Relaxed crystal structures

NiC6I2 (R-3m), relaxed in r2SCAN+rVV10:
{"group": "R-3m", "cell": {"a": 4.22, "c": 30.289}, "sites": [["Ni", "3a", 0, 0, 0], ["I", "6c", 0, 0, 0.3813], ["C", "18g", 0.3334, 0, 0.5]]}

NiCN2 (R-3m), relaxed in r2SCAN+rVV10:
{"group": "R-3m", "cell": {"a": 3.113, "c": 13.871}, "sites": [["Ni", "3a", 0, 0, 0], ["C", "3b", 0, 0, 0.5], ["N", "6c", 0, 0, 0.4116]]}

Be2NiO4 (R-3m), relaxed in r2SCAN+rVV10:
{"group": "R-3m", "cell": {"a": 2.723, "c": 27.939}, "sites": [["Ni", "3a", 0, 0, 0], ["O", "6c", 0, 0, 0.2987], ["Be", "6c", 0, 0, 0.2108], ["O", "6c", 0, 0, 0.1227]]}

HeNiO2 (R-3m), relaxed in r2SCAN+rVV10:
{"group": "R-3m", "cell": {"a": 2.767, "c": 20.58}, "sites": [["Ni", "3a", 0, 0, 0], ["He", "3b", 0, 0, 0.5], ["O", "6c", 0, 0, 0.2875]]}

He2NiO2 (R-3m), relaxed in r2SCAN+rVV10:
{"group": "R-3m", "cell": {"a": 2.767, "c": 27.914}, "sites": [["Ni", "3a", 0, 0, 0], ["He", "6c", 0, 0, 0.1251], ["O", "6c", 0, 0, 0.2996]]}

He2NiO2 (R-3m), relaxed in r2SCAN+rVV10:
{"group": "R-3m", "cell": {"a": 2.77, "c": 56.441}, "sites": [["Ni", "6c", 0, 0, 0.2944], ["O", "6c", 0, 0, 0.3556], ["O", "6c", 0, 0, 0.0556], ["He", "6c", 0, 0, 0.4347], ["He", "6c", 0, 0, 0.1888]]}

He2NiO2 (R-3m), relaxed in r2SCAN+rVV10:
{"group": "R-3m", "cell": {"a": 2.771, "c": 85.254}, "sites": [["Ni", "3a", 0, 0, 0], ["Ni", "6c", 0, 0, 0.2818], ["O", "6c", 0, 0, 0.3223], ["O", "6c", 0, 0, 0.0405], ["O", "6c", 0, 0, 0.3959], ["He", "6c", 0, 0, 0.2407], ["He", "6c", 0, 0, 0.4548], ["He", "6c", 0, 0, 0.1515]]}
